Relaxed structures from a DFT study of Ni substituting for Al at the asymmetric 52.2° grain boundary (3 -4 0)/(2 -11 10) (Σ75) in CsCl-type NiAl

They can include metastable forms and reference structures, such as a clean host or a free molecule. Learned potentials proposed many of the starting structures, and made any amorphous part.

A form of the boundary (Al149Ni157), relaxed in r2SCAN:
306
Lattice="8.5913 0 0.0099 -2.8638 14.3188 0.0025 1.874 -5.8821 29.6308" pbc="T T T"
Al 0 0 0
Ni 1.431 12.322 0.233
Ni -1.413 12.327 0.27
Ni 4.283 12.313 0.283
Al 0.024 10.327 0.7
Al 2.844 10.322 0.682
Al 5.722 10.329 0.691
Ni 1.401 8.299 0.946
Ni 4.291 8.326 0.942
Ni -1.422 8.327 0.975
Al -0.026 6.279 1.058
Al 2.857 6.292 1.079
Al 5.726 6.303 1.09
Ni 1.446 4.28 1.302
Ni 4.3 4.294 1.327
Ni 7.123 4.269 1.254
Al 0.006 2.278 1.705
Al 2.881 2.295 1.743
Al 5.733 2.284 1.756
Ni 1.46 0.303 1.999
Ni 4.327 0.287 2.026
Ni 7.166 0.283 2.023
Al 0.027 12.599 2.256
Al 2.871 12.585 2.281
Al 5.772 12.592 2.262
Ni -1.403 10.614 2.742
Ni 4.252 10.596 2.745
Ni 1.435 10.593 2.79
Al 2.806 8.595 2.901
Al 5.725 8.626 2.948
Al -0.022 8.611 2.986
Ni 1.365 6.553 3.059
Ni 4.265 6.606 3.084
Ni 7.148 6.591 3.086
Al -0.066 4.53 3.209
Al 2.883 4.55 3.328
Al 5.696 4.576 3.316
Ni 1.435 2.548 3.778
Ni 7.188 2.531 3.78
Ni 4.349 2.591 3.85
Al 0.038 0.565 4.011
Al 2.948 0.604 4.012
Al 5.79 0.504 4.09
Ni -1.338 12.904 4.235
Ni 1.414 12.855 4.18
Ni 4.422 12.853 4.169
Al 5.702 10.829 4.726
Al -0.02 10.942 4.833
Ni 4.168 8.828 4.858
Al 2.822 10.915 4.943
Al 2.735 6.854 5.049
Ni 1.386 8.891 4.982
Ni 1.306 4.798 5.063
Ni 7.137 4.843 5.138
Al 5.692 6.941 5.075
Ni -1.428 8.963 5.058
Al -0.083 6.863 5.161
Ni 4.268 4.868 5.347
Al 5.877 2.935 5.848
Ni 1.491 0.764 5.942
Al 2.891 2.766 5.926
Al 0.034 2.9 5.932
Ni 7.295 0.82 6.068
Ni 4.537 1.023 6.064
Ni 2.993 13.062 6.069
Al 3.187 -0.98 6.236
Al 5.828 13.04 6.151
Al 2.329 5.079 7.048
Ni 3.995 6.912 7.005
Al 5.237 9.029 7.029
Ni -1.695 10.827 6.972
Ni -0.162 5.284 7.109
Al 5.919 5.467 7.142
Ni 1.321 7.288 7.09
Ni 2.801 9.322 7.099
Ni 7.225 7.641 7.208
Al 0.277 9.479 7.16
Ni 1.329 11.654 7.532
Al 3.834 11.418 7.584
Ni 1.696 -1.387 7.979
Al 5.43 -0.147 8.014
Ni 7.683 -0.771 8.106
Ni 3.089 0.702 8.106
Al 0.716 1.048 8.175
Ni 6.998 1.812 8.36
Al 4.671 2.496 8.351
Ni 2.346 3.173 8.584
Al -0.026 3.669 8.757
Ni 6.242 4.267 9.038
Al 3.931 5.104 8.998
Ni 1.43 5.697 9.113
Al -0.913 6.311 9.135
Ni 5.376 7.083 9.108
Al 2.907 7.708 9.054
Al 6.76 9.072 9.242
Ni 0.501 8.276 9.295
Ni 4.351 9.729 9.352
Al 1.963 10.309 9.414
Ni -0.386 10.945 9.351
Al 5.795 11.795 9.525
Al 3.624 -1.237 9.693
Ni 6.072 -1.869 9.798
Ni 1.316 -0.399 10.121
Al 7.534 0.153 10.221
Ni 5.117 0.748 10.215
Al 2.822 1.487 10.356
Ni 0.486 2.11 10.489
Al 6.672 2.663 10.657
Ni 4.319 3.414 10.704
Al 1.928 4.113 10.819
Ni -0.485 4.707 10.947
Al 5.723 5.492 11.021
Ni 3.313 6.181 11.049
Al 0.93 6.794 11.186
Ni 7.125 7.511 11.2
Al 4.758 8.169 11.251
Ni 2.376 8.799 11.3
Al -0.013 9.501 11.37
Ni 6.174 10.195 11.409
Al 3.807 10.814 11.573
Ni 1.42 11.494 11.587
Al 1.903 -2.19 11.713
Ni 8.127 -1.538 11.914
Al 5.714 -0.872 12.027
Ni 3.339 -0.22 12.068
Al 0.964 0.474 12.292
Ni 7.179 1.091 12.433
Al 4.785 1.773 12.467
Ni 2.422 2.481 12.569
Al 0.015 3.113 12.696
Ni 6.213 3.815 12.768
Al 3.815 4.525 12.849
Ni 1.392 5.163 12.968
Al 7.605 5.878 13.04
Ni 5.209 6.585 13.129
Al 2.82 7.225 13.207
Ni 0.412 7.929 13.265
Al 6.635 8.596 13.351
Ni 4.245 9.233 13.478
Al 1.882 9.891 13.509
Ni -0.484 10.567 13.586
Al 5.725 11.192 13.736
Ni 6.212 -2.488 13.854
Al 3.839 -1.814 13.909
Ni 1.482 -1.178 14.03
Al 7.674 -0.53 14.18
Ni 5.291 0.142 14.256
Al 2.909 0.823 14.33
Ni 0.523 1.478 14.461
Al 6.709 2.169 14.557
Ni 4.321 2.864 14.618
Al 1.924 3.531 14.734
Ni -0.478 4.224 14.816
Al 5.711 4.918 14.897
Ni 3.314 5.585 15.013
Al 0.927 6.279 15.074
Ni 7.112 6.971 15.17
Al 4.727 7.625 15.301
Ni 2.345 8.306 15.375
Al -0.039 8.979 15.451
Ni 6.154 9.627 15.601
Al 3.797 10.262 15.722
Ni 1.423 10.936 15.777
Al 1.91 -2.743 15.895
Ni 8.12 -2.118 16.045
Al 5.754 -1.442 16.122
Ni 3.39 -0.784 16.153
Al 1.001 -0.147 16.28
Ni 7.224 0.52 16.366
Al 4.816 1.224 16.424
Ni 2.427 1.864 16.502
Al 0.03 2.571 16.591
Ni 6.244 3.286 16.663
Al 3.821 3.924 16.782
Ni 1.423 4.634 16.863
Al 7.621 5.336 16.935
Ni 5.214 5.968 17.062
Al 2.851 6.676 17.164
Ni 0.457 7.357 17.198
Al 6.672 7.975 17.339
Ni 4.297 8.668 17.563
Al 1.922 9.32 17.604
Ni -0.491 9.987 17.717
Al 5.733 10.639 17.918
Ni 6.215 -3.045 18.044
Al 3.828 -2.366 18.058
Ni 1.461 -1.746 18.222
Al 7.649 -1.052 18.261
Ni 5.259 -0.35 18.331
Al 2.877 0.279 18.38
Ni 0.51 0.938 18.431
Al 6.706 1.654 18.445
Ni 4.323 2.267 18.582
Al 1.912 2.956 18.61
Ni 8.121 3.742 18.684
Al 5.707 4.336 18.812
Ni 3.316 5.035 18.927
Al 0.963 5.785 18.974
Ni 7.15 6.339 19.142
Al 4.813 6.962 19.275
Ni 2.519 7.701 19.416
Al 0.102 8.296 19.41
Ni 6.319 8.848 19.51
Ni 1.564 10.317 19.833
Al 4.012 9.686 19.938
Al 1.841 -3.346 20.106
Al 5.672 -1.861 20.217
Ni 8.022 -2.497 20.28
Ni 3.284 -1.28 20.279
Ni 7.134 0.173 20.336
Al 0.876 -0.623 20.389
Ni 2.26 1.366 20.523
Al 8.549 2.138 20.496
Ni 6.206 2.751 20.518
Al 4.729 0.741 20.577
Al 3.705 3.345 20.633
Ni 1.393 4.182 20.593
Al 7.662 4.779 20.874
Ni 5.29 5.276 21.047
Al 2.964 5.953 21.28
Ni 0.638 6.637 21.271
Al 6.92 7.401 21.456
Ni 4.546 7.747 21.525
Ni -0.048 9.219 21.525
Al 2.206 8.596 21.617
Ni 5.94 9.836 21.652
Al 3.802 -2.969 22.047
Ni 6.307 -3.205 22.099
Ni 0.411 0.808 22.423
Al 7.358 -1.03 22.471
Ni 4.835 -0.874 22.532
Ni 6.315 1.161 22.541
Al 1.716 2.982 22.489
Ni 7.798 3.165 22.522
Al 2.399 -0.581 22.602
Ni 3.641 1.537 22.626
Al 5.307 3.37 22.583
Ni 9.331 -2.378 22.659
Al 4.449 9.428 23.395
Al 1.807 -4.592 23.48
Ni 4.643 -4.613 23.562
Ni 3.099 7.426 23.567
Ni 0.341 7.629 23.563
Al 7.602 5.549 23.699
Al 4.745 5.683 23.705
Ni 6.145 7.685 23.689
Al 1.758 5.514 23.783
Ni 3.367 3.581 24.284
Al 7.718 1.585 24.47
Ni 0.498 3.606 24.493
Ni 9.064 -0.514 24.573
Ni 6.25 -0.443 24.649
Al 1.943 1.508 24.556
Al 4.9 1.595 24.582
Ni 6.33 3.651 24.568
Al 4.814 -2.466 24.688
Al 7.655 -2.493 24.798
Ni 3.468 -0.379 24.773
Al 1.933 -2.38 24.905
Ni 8.974 -4.455 25.396
Ni 3.213 -4.404 25.462
Ni 6.222 -4.406 25.451
Al 1.846 7.945 25.541
Al 4.688 7.845 25.619
Al 7.597 7.884 25.62
Ni 3.287 5.858 25.781
Ni 0.448 5.918 25.851
Ni 6.201 5.9 25.853
Al 1.94 3.873 26.315
Al 4.752 3.898 26.303
Al 7.702 3.919 26.422
Ni 3.37 1.843 26.547
Ni 0.488 1.857 26.545
Al 7.657 -0.162 26.645
Ni 6.27 1.895 26.572
Al 1.91 -0.177 26.683
Al 4.83 -0.147 26.73
Ni 6.201 -2.144 26.841
Ni 9.039 -2.165 26.889
Ni 3.384 -2.148 26.886
Al 4.764 -4.136 27.35
Al 7.609 -4.151 27.375
Al 1.864 -4.143 27.369
Ni 6.176 8.146 27.632
Ni 0.469 8.165 27.608
Ni 3.309 8.161 27.605
Al 1.902 6.164 27.875
Al 4.755 6.154 27.888
Al 7.629 6.17 27.926
Ni 3.336 4.155 28.304
Ni 6.189 4.169 28.329
Ni 0.512 4.18 28.377
Al 1.909 2.146 28.541
Al 4.779 2.156 28.552
Al 7.662 2.17 28.573
Ni 3.345 0.123 28.689
Ni 6.234 0.149 28.685
Ni 9.057 0.122 28.656
Al 1.913 -1.88 28.94
Al 4.791 -1.873 28.949
Al 7.612 -1.879 28.931
Ni 3.353 -3.864 29.348
Ni 6.205 -3.874 29.398
Ni 9.049 -3.878 29.361
Al 4.746 -5.875 29.628
Al 7.628 -5.877 29.631

A form of the boundary (Al149Ni157), relaxed in r2SCAN:
306
Lattice="8.5913 0 -0.0017 -2.8638 14.3188 0.001 1.4888 -5.6511 29.7079" pbc="T T T"
Al 0 0 0
Al 2.863 0.003 0.023
Ni -1.424 12.309 0.19
Ni 1.423 12.308 0.152
Ni 4.317 12.309 0.159
Al 0.021 10.31 0.597
Al 2.874 10.303 0.557
Al 5.718 10.314 0.593
Ni -1.436 8.308 0.931
Ni 1.421 8.303 0.906
Ni 4.306 8.313 0.899
Al -0.02 6.294 1.11
Al 2.858 6.3 1.12
Al 5.722 6.303 1.117
Ni 1.422 4.291 1.425
Ni 4.3 4.303 1.441
Ni 7.135 4.288 1.373
Al -0.016 2.293 1.799
Al 2.873 2.304 1.813
Al 5.729 2.302 1.83
Ni 1.438 0.298 2.046
Ni 4.339 0.296 2.018
Ni 7.14 0.291 2.032
Al 2.893 12.572 2.12
Al 0.011 12.596 2.196
Al 5.755 12.59 2.217
Ni -1.44 10.593 2.59
Ni 1.511 10.585 2.598
Ni 4.265 10.572 2.644
Al -0.015 8.606 2.927
Al 2.831 8.587 2.872
Al 5.733 8.613 2.936
Ni 1.382 6.571 3.106
Ni 4.29 6.615 3.136
Ni 7.126 6.588 3.12
Al -0.069 4.57 3.362
Al 2.883 4.58 3.414
Al 5.698 4.592 3.414
Ni 1.411 2.586 3.839
Ni 4.323 2.63 3.921
Ni 7.169 2.572 3.868
Al -0.005 0.572 4.038
Al 2.931 0.627 4.018
Ni 1.529 12.865 4.019
Al 5.751 0.564 4.149
Ni 4.281 12.845 4.064
Ni -1.365 12.929 4.217
Al 0.11 10.923 4.471
Al 5.719 10.857 4.597
Ni 4.187 8.839 4.858
Ni 1.404 8.896 4.936
Al 2.874 10.931 4.88
Al 2.752 6.888 5.091
Ni -1.385 9.03 5.059
Ni 1.379 4.83 5.201
Al -0.078 6.889 5.157
Al 5.727 6.954 5.182
Ni 7.065 4.903 5.287
Ni 4.275 4.887 5.464
Al 5.849 2.95 5.94
Ni 1.437 0.707 5.992
Al 2.793 2.801 5.959
Al 0.001 2.97 5.975
Al 3.269 -1.006 6.068
Ni 7.273 0.891 6.125
Al 5.527 13.023 6.068
Ni 2.909 13.131 6.077
Ni 4.455 1.103 6.168
Ni -1.142 11.445 6.296
Ni 4.045 7.01 7.02
Al 5.252 9.075 6.994
Ni 1.275 7.375 7.097
Ni 2.743 9.351 7.078
Al 0.167 9.615 7.107
Al 2.433 5.209 7.201
Ni -0.123 5.35 7.159
Ni -1.384 7.61 7.189
Al 5.828 5.344 7.441
Al 3.521 11.508 7.678
Ni 1.085 11.953 7.849
Ni 5.845 11.118 7.893
Al 1.59 -1.298 8.056
Al 5.271 -0.129 8.089
Ni 2.924 0.737 8.143
Ni 7.623 -0.76 8.175
Al 0.488 1.232 8.174
Ni 6.699 1.854 8.332
Al 4.429 2.766 8.407
Ni 1.986 3.232 8.53
Al -0.42 3.786 8.768
Ni 3.901 5.165 8.948
Ni 5.297 7.248 9.103
Al 2.828 7.696 9.054
Ni 1.271 5.797 9.158
Al -1.018 6.424 9.172
Ni 0.386 8.386 9.269
Al 6.644 9.182 9.29
Ni 4.199 9.807 9.393
Al 1.772 10.373 9.48
Ni -0.628 11.149 9.585
Ni 5.833 -1.781 9.893
Al 5.427 11.973 9.939
Al 3.494 -1.053 9.952
Ni 1.088 -0.288 10.118
Al 7.273 0.29 10.243
Ni 4.889 0.972 10.226
Al 2.566 1.623 10.366
Ni 0.203 2.243 10.491
Al 6.384 2.899 10.554
Ni 4.036 3.543 10.772
Al 1.723 4.208 10.797
Al 5.516 5.536 10.848
Ni -0.657 4.845 10.975
Ni 3.136 6.219 11.067
Al 0.777 6.899 11.211
Ni 6.957 7.557 11.228
Al 4.602 8.233 11.263
Ni 2.247 8.86 11.294
Al -0.168 9.557 11.431
Ni 6.027 10.245 11.535
Al 3.601 10.9 11.666
Ni 1.211 11.584 11.698
Al 1.682 -2.051 11.839
Ni 7.858 -1.365 12.073
Al 5.463 -0.717 12.087
Ni 3.087 -0.036 12.168
Al 0.71 0.619 12.321
Ni 6.923 1.274 12.42
Al 4.549 1.93 12.497
Ni 2.176 2.606 12.613
Al -0.216 3.245 12.711
Ni 6.001 3.953 12.73
Al 3.607 4.623 12.888
Ni 1.197 5.252 12.993
Al 7.411 5.965 13.062
Ni 5.036 6.625 13.083
Al 2.651 7.302 13.212
Ni 0.235 7.982 13.312
Al 6.46 8.651 13.393
Ni 4.08 9.313 13.5
Al 1.7 9.964 13.551
Ni -0.677 10.654 13.635
Al 5.515 11.3 13.799
Ni 5.98 -2.357 13.915
Al 3.604 -1.685 13.972
Ni 1.23 -1.027 14.092
Al 7.418 -0.359 14.236
Ni 5.031 0.307 14.308
Al 2.658 0.98 14.412
Ni 0.289 1.643 14.491
Al 6.472 2.318 14.581
Ni 4.102 2.986 14.68
Al 1.704 3.655 14.796
Ni 7.901 4.334 14.852
Al 5.507 5.014 14.912
Ni 3.108 5.683 15.029
Al 0.739 6.351 15.128
Ni 6.921 7.026 15.217
Al 4.552 7.688 15.297
Ni 2.179 8.362 15.4
Al -0.207 9.028 15.472
Ni 5.981 9.695 15.616
Al 3.606 10.354 15.736
Ni 1.231 11.025 15.794
Al 1.696 -2.631 15.909
Ni 7.888 -1.985 16.074
Al 5.51 -1.295 16.157
Ni 3.131 -0.644 16.209
Al 0.75 0.018 16.315
Ni 6.976 0.687 16.397
Al 4.559 1.366 16.497
Ni 2.174 2.043 16.625
Al -0.201 2.704 16.646
Ni 6.014 3.417 16.715
Al 3.604 4.046 16.82
Ni 1.21 4.716 16.979
Al 7.427 5.424 16.997
Ni 5.034 6.063 17.095
Al 2.662 6.738 17.211
Ni 0.288 7.394 17.288
Al 6.5 8.049 17.387
Ni 4.124 8.704 17.541
Al 1.748 9.385 17.622
Ni -0.648 10.033 17.636
Al 5.528 10.719 17.869
Ni 5.999 -2.915 18.01
Al 3.61 -2.231 18.042
Ni 1.183 -1.576 18.173
Al 7.378 -0.889 18.277
Ni 4.963 -0.191 18.414
Al 2.609 0.435 18.445
Ni 0.253 1.111 18.48
Al 6.434 1.77 18.497
Ni 4.074 2.449 18.641
Ni 7.868 3.824 18.733
Al 1.694 3.133 18.861
Al 5.487 4.461 18.911
Ni 3.175 5.126 18.937
Al 0.827 5.769 19.155
Ni 7.007 6.426 19.217
Al 4.645 7.046 19.342
Ni 2.322 7.697 19.483
Al -0.063 8.378 19.465
Ni 6.123 8.956 19.59
Al 1.783 -3.305 19.77
Al 3.716 9.721 19.757
Ni 1.378 10.45 19.815
Ni 7.839 -2.48 20.124
Al 5.439 -1.704 20.228
Ni 3.011 -1.138 20.315
Al 0.567 -0.513 20.419
Ni 6.824 0.283 20.439
Al 8.228 2.244 20.536
Ni 5.94 2.871 20.55
Ni 1.914 1.421 20.605
Al 4.383 0.973 20.654
Ni 3.31 3.503 20.76
Al 7.63 4.883 20.94
Ni 5.224 5.436 21.178
Al 2.782 5.902 21.301
Ni 0.511 6.814 21.376
Al 6.723 7.437 21.535
Ni -0.412 9.429 21.534
Ni 4.287 7.931 21.565
Al 1.94 8.798 21.619
Al 5.62 9.967 21.652
Ni 1.366 -2.449 21.815
Ni 6.126 -3.284 21.86
Al 3.689 -2.839 22.03
Al 1.382 3.325 22.267
Ni 8.595 1.059 22.52
Ni 7.333 3.318 22.549
Al 4.777 3.46 22.508
Al 7.043 -0.947 22.601
Ni 4.468 -0.683 22.63
Ni 5.935 1.294 22.612
Al 1.958 -0.406 22.715
Ni 3.165 1.659 22.688
Ni 8.353 -2.776 23.412
Ni 2.755 7.565 23.541
Ni 4.302 -4.462 23.631
Al 1.683 -4.354 23.641
Ni -0.062 7.778 23.583
Al 3.942 9.675 23.641
Al 7.209 5.699 23.734
Al 4.418 5.867 23.749
Ni 5.774 7.962 23.716
Al 1.361 5.718 23.768
Ni 2.935 3.782 24.244
Ni 0.145 3.766 24.421
Al 1.483 1.715 24.526
Ni 5.832 3.838 24.507
Ni 8.596 -0.362 24.65
Al 4.459 1.781 24.617
Al 7.289 1.78 24.551
Al 4.336 -2.262 24.828
Ni 5.807 -0.227 24.772
Ni 3.023 -0.17 24.851
Al 1.491 -2.188 25.111
Al 7.101 -2.254 25.238
Ni 8.575 -4.26 25.491
Ni 2.93 -4.176 25.645
Al 1.459 8.105 25.559
Ni 5.681 -4.196 25.689
Al 4.28 8.042 25.69
Al 7.215 8.096 25.67
Ni 2.887 6.039 25.788
Ni 0.042 6.097 25.841
Ni 5.799 6.082 25.869
Al 1.513 4.076 26.295
Al 4.328 4.089 26.294
Al 7.28 4.098 26.346
Ni 0.084 2.081 26.588
Ni 2.921 2.054 26.572
Ni 5.829 2.097 26.602
Al 1.477 0.056 26.772
Al 4.379 0.081 26.836
Al 7.226 0.063 26.781
Ni 2.946 -1.903 27.064
Ni 5.699 -1.916 27.111
Ni 8.65 -1.925 27.119
Al 1.456 -3.921 27.492
Al 7.199 -3.927 27.512
Al 4.318 -3.903 27.588
Ni 0.07 8.377 27.676
Ni 2.871 8.372 27.691
Ni 5.772 8.371 27.662
Al 1.481 6.367 27.878
Al 4.338 6.365 27.895
Al 7.226 6.375 27.909
Ni 0.075 4.381 28.335
Ni 2.911 4.365 28.267
Ni 5.789 4.378 28.283
Al 1.489 2.366 28.591
Al 4.352 2.369 28.589
Al 7.231 2.375 28.598
Ni 2.905 0.356 28.809
Ni 5.789 0.365 28.802
Ni 8.646 0.361 28.778
Al 1.492 -1.645 29.115
Al 7.19 -1.642 29.112
Al 4.337 -1.635 29.151
Ni 2.894 -3.64 29.55
Ni 8.634 -3.64 29.518
Ni 5.788 -3.639 29.556
Al 4.348 8.665 29.686

A form of the boundary (Al151Ni159), relaxed in r2SCAN:
310
Lattice="8.5913 0 -0.0001 -2.8638 14.3188 0.0141 1.0282 -5.6217 29.9984" pbc="T T T"
Al 0 0 0
Al 2.864 0.005 0.002
Ni -1.425 12.315 0.139
Ni 1.434 12.305 0.135
Ni 4.304 12.301 0.151
Al -0.002 10.299 0.466
Al 2.871 10.297 0.471
Al 5.742 10.301 0.471
Ni 1.422 8.285 0.847
Ni 4.305 8.299 0.834
Ni -1.431 8.285 0.86
Al -0.019 6.298 1.166
Al 2.861 6.306 1.166
Al 5.727 6.308 1.169
Ni 1.421 4.3 1.514
Ni 4.298 4.308 1.523
Ni 7.14 4.295 1.505
Al -0.01 2.308 1.852
Al 2.868 2.316 1.861
Al 5.726 2.31 1.865
Ni 4.299 0.3 2.038
Ni 7.167 0.287 2.036
Ni 1.446 0.319 2.052
Al 0.003 12.609 2.168
Al 2.869 12.597 2.164
Al 5.767 12.602 2.178
Ni -1.418 10.587 2.449
Ni 1.411 10.586 2.412
Ni 4.336 10.583 2.44
Al 2.843 8.594 2.824
Al -0.012 8.591 2.856
Al 5.745 8.605 2.863
Ni 1.396 6.599 3.163
Ni 4.294 6.635 3.173
Ni 7.136 6.611 3.194
Al -0.057 4.596 3.475
Al 2.884 4.599 3.476
Al 5.696 4.613 3.499
Ni 1.41 2.61 3.907
Ni 7.163 2.62 3.944
Ni 4.316 2.641 3.973
Al -0.004 0.608 4.069
Al 2.9 0.647 4.092
Al 5.758 0.625 4.055
Ni 4.347 12.886 4.12
Ni 1.427 12.932 4.151
Ni -1.37 12.952 4.204
Al 2.853 10.872 4.323
Al 0.022 10.912 4.4
Al 5.82 10.884 4.452
Ni 4.267 8.877 4.827
Ni 1.369 8.895 4.891
Ni -1.357 8.926 4.958
Al 2.787 6.914 5.137
Al -0.039 6.857 5.224
Al 5.705 6.938 5.221
Ni 1.432 4.846 5.293
Ni 7.028 4.916 5.416
Ni 4.256 4.892 5.528
Al 2.829 2.814 6.033
Al 5.796 2.93 6.042
Ni 1.365 0.861 6.056
Ni 4.461 0.948 6.119
Ni 7.229 0.892 6.147
Al -0.001 3.002 6.083
Al 2.949 13.169 6.061
Ni 4.242 11.134 6.17
Ni 1.522 11.171 6.231
Al 5.743 13.097 6.193
Al 2.975 -1.009 6.294
Ni -1.214 11.288 6.374
Al 2.848 9.211 6.873
Al 5.622 9.187 6.856
Ni 4.084 7.125 7.116
Ni 1.281 7.403 7.203
Ni -1.388 7.457 7.212
Al 0.021 9.493 7.227
Ni -0.078 5.285 7.265
Al 2.477 5.265 7.291
Al 5.718 5.322 7.539
Ni 1.371 -1.184 8.146
Ni 2.823 0.908 8.136
Ni 5.71 11.163 8.099
Ni 7.336 -0.792 8.198
Al 3.148 11.533 8.161
Al 5.01 -0.075 8.299
Al 0.334 1.117 8.272
Ni 0.708 12.055 8.271
Ni 6.527 1.853 8.403
Ni 1.778 3.27 8.505
Al 4.282 2.842 8.557
Al -0.6 3.752 8.861
Ni 3.802 5.208 9.118
Ni 5.22 7.274 9.226
Al 2.718 7.67 9.22
Ni 1.19 5.797 9.261
Al -1.137 6.386 9.279
Ni 0.235 8.344 9.418
Al 6.485 9.24 9.434
Ni 3.99 9.78 9.597
Al 1.448 10.412 9.774
Ni -1.015 11.333 9.903
Al 3.147 -0.901 10.109
Al 5.153 12.042 10.086
Ni 5.517 -1.643 10.151
Ni 0.81 -0.287 10.332
Al 7.034 0.315 10.338
Ni 4.666 1.05 10.405
Al 2.324 1.668 10.423
Ni -0.027 2.235 10.606
Al 6.189 2.936 10.674
Ni 3.841 3.573 10.926
Al 1.522 4.195 10.895
Al 5.361 5.565 10.992
Ni -0.835 4.831 11.093
Ni 2.954 6.188 11.233
Al 0.604 6.876 11.335
Ni 6.82 7.576 11.327
Al 4.436 8.216 11.394
Ni 2.067 8.829 11.445
Al -0.391 9.595 11.581
Ni 5.782 10.286 11.7
Al 3.339 10.937 11.811
Ni 0.908 11.687 11.888
Al 1.39 -1.975 12.068
Ni 7.55 -1.314 12.217
Al 5.188 -0.637 12.29
Ni 2.817 0.041 12.331
Al 0.45 0.658 12.485
Ni 6.674 1.322 12.554
Al 4.317 1.977 12.666
Ni 1.956 2.622 12.73
Al -0.433 3.26 12.852
Ni 5.797 3.976 12.885
Al 3.398 4.63 13.042
Ni 0.994 5.25 13.12
Al 7.218 5.979 13.184
Ni 4.844 6.629 13.213
Al 2.454 7.305 13.348
Ni 0.043 8.001 13.418
Al 6.261 8.659 13.51
Ni 3.874 9.33 13.591
Al 1.479 9.997 13.682
Ni -0.915 10.681 13.781
Al 5.268 11.34 13.948
Ni 5.728 -2.312 14.066
Al 3.348 -1.632 14.159
Ni 0.961 -0.975 14.293
Al 7.163 -0.31 14.402
Ni 4.784 0.36 14.496
Al 2.41 1.023 14.584
Ni 0.048 1.682 14.663
Al 6.24 2.355 14.745
Ni 3.878 3.026 14.84
Al 1.471 3.678 14.938
Ni -0.918 4.363 15.002
Al 5.285 5.049 15.066
Ni 2.878 5.701 15.163
Al 0.516 6.372 15.258
Ni 6.708 7.044 15.341
Al 4.345 7.704 15.42
Ni 1.972 8.367 15.508
Al -0.407 9.037 15.602
Ni 5.794 9.702 15.711
Al 3.408 10.359 15.845
Ni 1.027 11.039 15.938
Al 1.487 -2.613 16.055
Ni 7.671 -1.954 16.223
Al 5.277 -1.271 16.322
Ni 2.882 -0.604 16.413
Al 0.494 0.068 16.494
Ni 6.712 0.725 16.586
Al 4.302 1.422 16.656
Ni 1.911 2.098 16.791
Al -0.463 2.748 16.82
Ni 5.762 3.477 16.884
Al 3.358 4.097 16.962
Ni 0.959 4.751 17.119
Al 7.189 5.467 17.152
Ni 4.8 6.104 17.274
Al 2.439 6.749 17.338
Ni 0.082 7.405 17.45
Al 6.306 8.068 17.519
Ni 3.938 8.686 17.673
Al 1.567 9.364 17.714
Ni -0.794 10.04 17.787
Al 5.365 10.702 17.936
Ni 5.847 -2.96 18.116
Al 3.417 -2.21 18.193
Ni 0.974 -1.559 18.304
Al 7.147 -0.868 18.423
Ni 4.689 -0.102 18.559
Al 2.32 0.511 18.61
Ni -0.065 1.151 18.677
Al 6.151 1.851 18.669
Ni 3.802 2.539 18.771
Ni 7.591 3.896 18.911
Al 1.395 3.162 19.012
Al 5.234 4.532 19.109
Ni 2.914 5.154 19.078
Al 0.567 5.791 19.33
Ni 6.782 6.491 19.398
Al 4.431 7.058 19.581
Ni 2.089 7.676 19.599
Al -0.278 8.412 19.666
Ni 5.945 9.014 19.672
Al 1.603 -3.316 19.918
Al 3.608 9.628 19.895
Ni 1.239 10.37 19.853
Ni 7.771 -2.606 20.101
Al 5.308 -1.686 20.23
Ni 2.766 -1.053 20.407
Al 0.271 -0.513 20.57
Ni 6.521 0.382 20.586
Al 7.893 2.341 20.724
Ni 5.565 2.929 20.743
Al 4.038 1.056 20.784
Ni 1.536 1.453 20.778
Ni 2.953 3.519 20.886
Al 7.355 4.975 21.143
Al 2.474 5.884 21.447
Ni 4.977 5.457 21.499
Ni 0.229 6.874 21.601
Ni 6.048 -3.328 21.733
Al 6.421 7.61 21.732
Al 1.746 8.802 21.705
Al 3.608 -2.807 21.843
Ni -0.581 9.519 21.806
Ni 1.046 -2.436 21.905
Ni 3.932 7.818 21.867
Ni 5.384 9.91 21.858
Al 1.038 3.405 22.465
Ni 6.833 3.441 22.739
Al 4.278 3.462 22.713
Al 6.734 -0.766 22.776
Ni 5.474 1.324 22.801
Ni 8.144 1.27 22.792
Ni 2.672 1.601 22.888
Al 1.134 -0.46 23.148
Al 3.908 -0.484 23.131
Ni 7.97 -2.562 23.63
Al 3.78 9.735 23.71
Al 1.013 -4.371 23.811
Ni 2.513 -2.407 23.834
Ni 5.234 -2.444 23.773
Al 3.807 -4.442 23.943
Al 6.756 5.724 23.921
Ni -0.473 7.835 23.857
Ni 2.294 7.779 23.885
Ni 5.391 7.866 23.948
Al 0.959 5.797 23.961
Al 3.927 5.913 23.971
Ni 2.5 3.834 24.476
Ni -0.273 3.81 24.588
Ni 5.324 3.881 24.711
Al 1.05 1.788 24.783
Al 6.794 1.87 24.78
Al 3.968 1.813 24.867
Ni 8.112 -0.199 25.046
Ni 5.387 -0.168 25.113
Ni 2.489 -0.15 25.177
Al 0.935 -2.157 25.552
Al 6.733 -2.185 25.604
Al 3.902 -2.146 25.68
Ni 8.125 -4.225 25.8
Ni 2.409 -4.159 25.884
Ni 5.329 -4.206 25.853
Al 0.998 8.102 25.948
Al 3.856 8.079 25.912
Al 6.76 8.118 25.935
Ni 2.44 6.086 26.031
Ni -0.408 6.106 26.06
Ni 5.346 6.117 26.097
Al 1.059 4.114 26.505
Al 3.872 4.128 26.528
Al 6.812 4.131 26.529
Ni -0.381 2.115 26.81
Ni 2.461 2.092 26.831
Ni 5.359 2.127 26.841
Al 1.011 0.122 27.141
Al 6.767 0.136 27.148
Al 3.912 0.133 27.18
Ni 2.419 -1.857 27.564
Ni 5.345 -1.86 27.591
Ni 8.173 -1.86 27.555
Al 0.988 -3.875 27.826
Al 3.887 -3.87 27.84
Al 6.752 -3.883 27.836
Ni -0.411 8.44 27.968
Ni 2.456 8.427 27.966
Ni 5.31 8.408 27.952
Al 1.029 6.417 28.139
Al 3.887 6.41 28.143
Al 6.765 6.419 28.152
Ni -0.385 4.432 28.499
Ni 2.457 4.418 28.481
Ni 5.334 4.426 28.49
Al 1.029 2.419 28.834
Al 3.894 2.42 28.838
Al 6.774 2.429 28.838
Ni 8.187 0.442 29.144
Ni 2.451 0.428 29.17
Ni 5.333 0.442 29.157
Al 1.014 -1.575 29.532
Al 3.884 -1.57 29.532
Al 6.758 -1.572 29.538
Ni 2.452 -3.574 29.853
Ni 5.321 -3.578 29.869
Ni 8.181 -3.589 29.865
Al 6.755 -5.597 29.988
